Relaxed structures from a DFT study of PH3 adsorbed on β-Si3N4(0001) with 6.0 F and 6.0 NH per nm²

They can include metastable forms and reference structures, such as a clean host or a free molecule. Learned potentials proposed many of the starting structures, and made any amorphous part.

A slab (F9H30N60PSi45), relaxed in r2SCAN+rVV10 with the first 60 atoms held:
145
Lattice="13.1581 0 0 -6.5791 11.3953 0 0 0 25" pbc="T T F"
H 10.907 0.976 5
H 6.859 1.361 5
H 1.971 1.461 5
H 4.328 4.775 5
H 0.28 5.159 5
H 8.55 5.26 5
H -2.251 8.573 5
H 6.859 8.957 5
H 1.971 9.058 5
H 4.546 1.866 5.36
H -0.657 2.727 5.36
H 9.268 3.005 5.359
H -2.033 5.664 5.36
H 5.922 6.525 5.36
H 2.689 6.803 5.359
H 4.546 9.463 5.36
H -0.657 10.323 5.36
H -3.89 10.602 5.359
N 8.772 0 6.197
Si 10.487 0.212 6.197
Si 7.731 1.379 6.197
Si 1.52 2.207 6.197
N -0.203 2.392 6.197
N 4.609 2.426 6.197
N 8.752 2.779 6.197
N 2.193 3.798 6.197
Si 3.908 4.011 6.197
Si 1.152 5.177 6.197
Si 8.099 6.006 6.197
N -1.97 6.225 6.197
N 6.376 6.191 6.197
N 2.173 6.577 6.197
N -4.386 7.597 6.197
Si -2.672 7.809 6.197
Si 7.731 8.975 6.197
Si 1.52 9.804 6.197
N -0.203 9.989 6.197
N 4.609 10.023 6.197
N -4.406 10.375 6.197
N 4.386 0 7.649
N 10.985 1.02 7.649
N 1.97 1.372 7.649
N 6.782 1.406 7.649
Si 5.059 1.591 7.649
Si -1.152 2.42 7.649
Si 9.251 3.586 7.649
N -2.193 3.799 7.649
N 4.406 4.818 7.649
N 0.203 5.205 7.649
N 8.549 5.171 7.649
Si -1.52 5.389 7.649
Si 5.427 6.218 7.649
Si 2.672 7.384 7.649
N 4.386 7.597 7.649
N -2.173 8.617 7.649
N 1.97 8.969 7.649
N 6.782 9.003 7.649
Si 5.059 9.188 7.649
Si -1.152 10.017 7.649
Si -3.908 11.183 7.649
N 8.771 -0.001 9.105
Si 10.487 0.201 9.092
Si 7.738 1.385 9.093
Si 1.51 2.21 9.093
N -0.218 2.386 9.103
N 4.622 2.416 9.103
N 8.755 2.794 9.103
N 2.194 3.798 9.105
Si 3.911 3.999 9.093
Si 1.161 5.184 9.092
Si 8.088 6.011 9.092
N -1.958 6.215 9.103
N 6.36 6.186 9.105
N 2.177 6.592 9.105
N -4.386 7.598 9.105
Si -2.669 7.8 9.093
Si 7.739 8.984 9.093
Si 1.508 9.807 9.093
N -0.219 9.983 9.103
N 4.621 10.012 9.105
N -4.404 10.392 9.103
N 10.949 1.027 10.536
N 1.989 1.396 10.539
N 6.793 1.378 10.539
N 4.375 4.821 10.54
N 0.215 5.17 10.535
N 8.573 5.198 10.535
N -2.204 8.621 10.539
N 1.987 8.994 10.54
N 6.795 8.975 10.54
Si 5.075 1.588 10.569
Si -1.165 2.406 10.566
Si 9.245 3.605 10.566
Si -1.501 5.385 10.566
Si 5.416 6.203 10.572
Si 2.663 7.402 10.572
Si 5.078 9.186 10.572
Si -1.163 10.004 10.57
Si -3.913 11.199 10.569
N 4.386 0 10.662
N -2.193 3.798 10.664
N 4.386 7.597 10.674
N -0.148 2.359 11.942
N 4.602 2.488 11.947
N 8.696 2.747 11.942
N 6.439 6.153 11.946
N -1.969 6.289 11.942
N 2.108 6.541 11.946
N -0.147 9.965 11.948
N 4.61 10.097 11.946
N -4.455 10.338 11.947
Si 10.463 0.23 11.981
Si 7.731 1.358 11.981
Si 1.537 2.218 11.981
Si 3.885 4.02 11.983
Si 1.148 5.148 11.981
Si 8.126 6.017 11.981
Si -2.689 7.819 11.982
Si 7.734 8.952 11.983
Si 1.538 9.819 11.983
N 8.771 0.002 12.134
N 2.191 3.796 12.134
N -4.383 7.597 12.134
H 4.561 1.923 12.79
H -0.616 2.591 12.809
H 9.133 3.035 12.808
H -1.939 5.766 12.808
H 5.973 6.395 12.812
H 2.55 6.824 12.812
H 4.632 9.572 12.812
H -0.617 10.281 12.791
H -3.944 10.584 12.79
F 10.924 1.072 13.255
F 2.009 1.407 13.27
F 6.792 1.355 13.27
F 4.344 4.865 13.256
F 0.189 5.126 13.255
F 8.624 5.197 13.255
F -2.223 8.633 13.27
F 6.773 8.926 13.256
F 2.041 8.999 13.256
P 4.387 0.01 14.865
H 4.403 1.226 15.592
H -3.239 10.836 15.632
H -1.16 10.808 15.63

A slab (F9H30N60PSi45), relaxed in r2SCAN+rVV10 with the first 60 atoms held:
145
Lattice="13.1581 0 0 -6.5791 11.3953 0 0 0 25" pbc="T T F"
H 10.907 0.976 5
H 6.859 1.361 5
H 1.971 1.461 5
H 4.328 4.775 5
H 0.28 5.159 5
H 8.55 5.26 5
H -2.251 8.573 5
H 6.859 8.957 5
H 1.971 9.058 5
H 4.546 1.866 5.36
H -0.657 2.727 5.36
H 9.268 3.005 5.359
H -2.033 5.664 5.36
H 5.922 6.525 5.36
H 2.689 6.803 5.359
H 4.546 9.463 5.36
H -0.657 10.323 5.36
H -3.89 10.602 5.359
N 8.772 0 6.197
Si 10.487 0.212 6.197
Si 7.731 1.379 6.197
Si 1.52 2.207 6.197
N -0.203 2.392 6.197
N 4.609 2.426 6.197
N 8.752 2.779 6.197
N 2.193 3.798 6.197
Si 3.908 4.011 6.197
Si 1.152 5.177 6.197
Si 8.099 6.006 6.197
N -1.97 6.225 6.197
N 6.376 6.191 6.197
N 2.173 6.577 6.197
N -4.386 7.597 6.197
Si -2.672 7.809 6.197
Si 7.731 8.975 6.197
Si 1.52 9.804 6.197
N -0.203 9.989 6.197
N 4.609 10.023 6.197
N -4.406 10.375 6.197
N 4.386 0 7.649
N 10.985 1.02 7.649
N 1.97 1.372 7.649
N 6.782 1.406 7.649
Si 5.059 1.591 7.649
Si -1.152 2.42 7.649
Si 9.251 3.586 7.649
N -2.193 3.799 7.649
N 4.406 4.818 7.649
N 0.203 5.205 7.649
N 8.549 5.171 7.649
Si -1.52 5.389 7.649
Si 5.427 6.218 7.649
Si 2.672 7.384 7.649
N 4.386 7.597 7.649
N -2.173 8.617 7.649
N 1.97 8.969 7.649
N 6.782 9.003 7.649
Si 5.059 9.188 7.649
Si -1.152 10.017 7.649
Si -3.908 11.183 7.649
N 8.771 -0.001 9.105
Si 10.487 0.201 9.092
Si 7.738 1.386 9.093
Si 1.51 2.21 9.093
N -0.218 2.386 9.103
N 4.622 2.416 9.103
N 8.755 2.794 9.103
N 2.194 3.798 9.105
Si 3.911 3.999 9.094
Si 1.161 5.184 9.092
Si 8.088 6.011 9.092
N -1.958 6.215 9.103
N 6.36 6.186 9.105
N 2.177 6.593 9.105
N -4.386 7.598 9.105
Si -2.669 7.8 9.093
Si 7.739 8.984 9.093
Si 1.508 9.807 9.093
N -0.219 9.983 9.103
N 4.621 10.012 9.105
N -4.404 10.392 9.103
N 10.949 1.027 10.536
N 1.989 1.396 10.539
N 6.793 1.378 10.539
N 4.375 4.821 10.54
N 0.215 5.17 10.536
N 8.573 5.198 10.536
N -2.204 8.621 10.539
N 1.987 8.994 10.54
N 6.795 8.975 10.54
Si 5.075 1.588 10.57
Si -1.165 2.406 10.567
Si 9.245 3.605 10.567
Si -1.501 5.385 10.567
Si 5.416 6.203 10.572
Si 2.664 7.402 10.572
Si 5.078 9.186 10.572
Si -1.163 10.004 10.57
Si -3.913 11.199 10.569
N 4.386 0 10.662
N -2.193 3.798 10.664
N 4.386 7.597 10.674
N -0.148 2.359 11.942
N 4.602 2.487 11.948
N 8.696 2.747 11.942
N 6.439 6.153 11.946
N -1.969 6.289 11.942
N 2.109 6.541 11.946
N -0.147 9.965 11.948
N 4.61 10.097 11.946
N -4.455 10.339 11.947
Si 10.463 0.23 11.981
Si 7.731 1.359 11.982
Si 1.537 2.218 11.982
Si 3.885 4.02 11.984
Si 1.148 5.148 11.981
Si 8.126 6.017 11.981
Si -2.689 7.819 11.982
Si 7.734 8.952 11.983
Si 1.538 9.819 11.983
N 8.771 0.003 12.135
N 2.191 3.796 12.135
N -4.383 7.597 12.135
H 4.561 1.923 12.791
H -0.616 2.592 12.809
H 9.132 3.036 12.809
H -1.937 5.767 12.809
H 5.973 6.394 12.812
H 2.551 6.824 12.812
H 4.634 9.573 12.812
H -0.615 10.284 12.791
H -3.946 10.585 12.791
F 10.925 1.071 13.256
F 2.008 1.407 13.27
F 6.793 1.356 13.27
F 4.345 4.863 13.257
F 0.19 5.127 13.256
F 8.623 5.197 13.256
F -2.223 8.633 13.27
F 6.774 8.928 13.257
F 2.039 8.999 13.257
P -2.199 11.385 14.862
H 4.408 1.18 15.632
H -1.186 10.744 15.616
H -3.263 10.806 15.597

A slab (F9H30N60PSi45), relaxed in r2SCAN+rVV10 with the first 60 atoms held:
145
Lattice="13.1581 0 0 -6.5791 11.3953 0 0 0 25" pbc="T T F"
H 10.907 0.976 5
H 6.859 1.361 5
H 1.971 1.461 5
H 4.328 4.775 5
H 0.28 5.159 5
H 8.55 5.26 5
H -2.251 8.573 5
H 6.859 8.957 5
H 1.971 9.058 5
H 4.546 1.866 5.36
H -0.657 2.727 5.36
H 9.268 3.005 5.359
H -2.033 5.664 5.36
H 5.922 6.525 5.36
H 2.689 6.803 5.359
H 4.546 9.463 5.36
H -0.657 10.323 5.36
H -3.89 10.602 5.359
N 8.772 0 6.197
Si 10.487 0.212 6.197
Si 7.731 1.379 6.197
Si 1.52 2.207 6.197
N -0.203 2.392 6.197
N 4.609 2.426 6.197
N 8.752 2.779 6.197
N 2.193 3.798 6.197
Si 3.908 4.011 6.197
Si 1.152 5.177 6.197
Si 8.099 6.006 6.197
N -1.97 6.225 6.197
N 6.376 6.191 6.197
N 2.173 6.577 6.197
N -4.386 7.597 6.197
Si -2.672 7.809 6.197
Si 7.731 8.975 6.197
Si 1.52 9.804 6.197
N -0.203 9.989 6.197
N 4.609 10.023 6.197
N -4.406 10.375 6.197
N 4.386 0 7.649
N 10.985 1.02 7.649
N 1.97 1.372 7.649
N 6.782 1.406 7.649
Si 5.059 1.591 7.649
Si -1.152 2.42 7.649
Si 9.251 3.586 7.649
N -2.193 3.799 7.649
N 4.406 4.818 7.649
N 0.203 5.205 7.649
N 8.549 5.171 7.649
Si -1.52 5.389 7.649
Si 5.427 6.218 7.649
Si 2.672 7.384 7.649
N 4.386 7.597 7.649
N -2.173 8.617 7.649
N 1.97 8.969 7.649
N 6.782 9.003 7.649
Si 5.059 9.188 7.649
Si -1.152 10.017 7.649
Si -3.908 11.183 7.649
N 8.773 0 9.104
Si 10.489 0.203 9.093
Si 7.739 1.385 9.092
Si 1.509 2.211 9.093
N -0.219 2.387 9.104
N 4.621 2.416 9.104
N 8.755 2.795 9.105
N 2.192 3.798 9.104
Si 3.909 4 9.092
Si 1.159 5.184 9.092
Si 8.089 6.009 9.092
N -1.958 6.214 9.105
N 6.361 6.185 9.104
N 2.176 6.592 9.104
N -4.386 7.597 9.104
Si -2.669 7.799 9.092
Si 7.739 8.982 9.092
Si 1.51 9.808 9.092
N -0.218 9.984 9.104
N 4.622 10.014 9.104
N -4.403 10.391 9.104
N 10.95 1.028 10.538
N 1.994 1.399 10.537
N 6.792 1.368 10.535
N 4.37 4.827 10.536
N 0.214 5.17 10.537
N 8.575 5.198 10.537
N -2.209 8.627 10.536
N 1.995 8.996 10.536
N 6.793 8.968 10.536
Si 5.076 1.589 10.57
Si -1.162 2.406 10.572
Si 9.242 3.602 10.573
Si -1.502 5.388 10.572
Si 5.416 6.205 10.569
Si 2.665 7.401 10.569
Si 5.077 9.184 10.569
Si -1.162 10.004 10.571
Si -3.915 11.199 10.571
N 4.385 0 10.673
N -2.194 3.799 10.675
N 4.386 7.596 10.668
N -0.14 2.356 11.946
N 4.613 2.501 11.945
N 8.68 2.745 11.945
N 6.436 6.154 11.943
N -1.965 6.301 11.946
N 2.112 6.544 11.944
N -0.14 9.949 11.945
N 4.61 10.092 11.943
N -4.473 10.342 11.946
Si 10.465 0.226 11.981
Si 7.725 1.349 11.981
Si 1.547 2.219 11.981
Si 3.887 4.029 11.981
Si 1.151 5.151 11.98
Si 8.122 6.02 11.98
Si -2.694 7.828 11.981
Si 7.726 8.948 11.981
Si 1.547 9.815 11.981
N 8.773 0 12.133
N 2.194 3.799 12.133
N -4.386 7.599 12.132
H 4.646 1.98 12.813
H -0.599 2.626 12.808
H 9.102 3.037 12.819
H -1.919 5.785 12.817
H 5.969 6.385 12.811
H 2.548 6.831 12.811
H 4.641 9.571 12.81
H -0.606 10.19 12.812
H -4.034 10.627 12.812
F 10.936 1.051 13.261
F 6.764 1.323 13.252
F 2.046 1.4 13.255
F 4.347 4.871 13.254
F 0.198 5.137 13.258
F 8.61 5.205 13.261
F -2.235 8.668 13.256
F 6.768 8.925 13.255
F 2.046 8.995 13.254
H 10.901 3.769 13.776
P 10.672 3.614 15.17
H -1.176 3.113 15.39
H -2.106 4.955 15.441
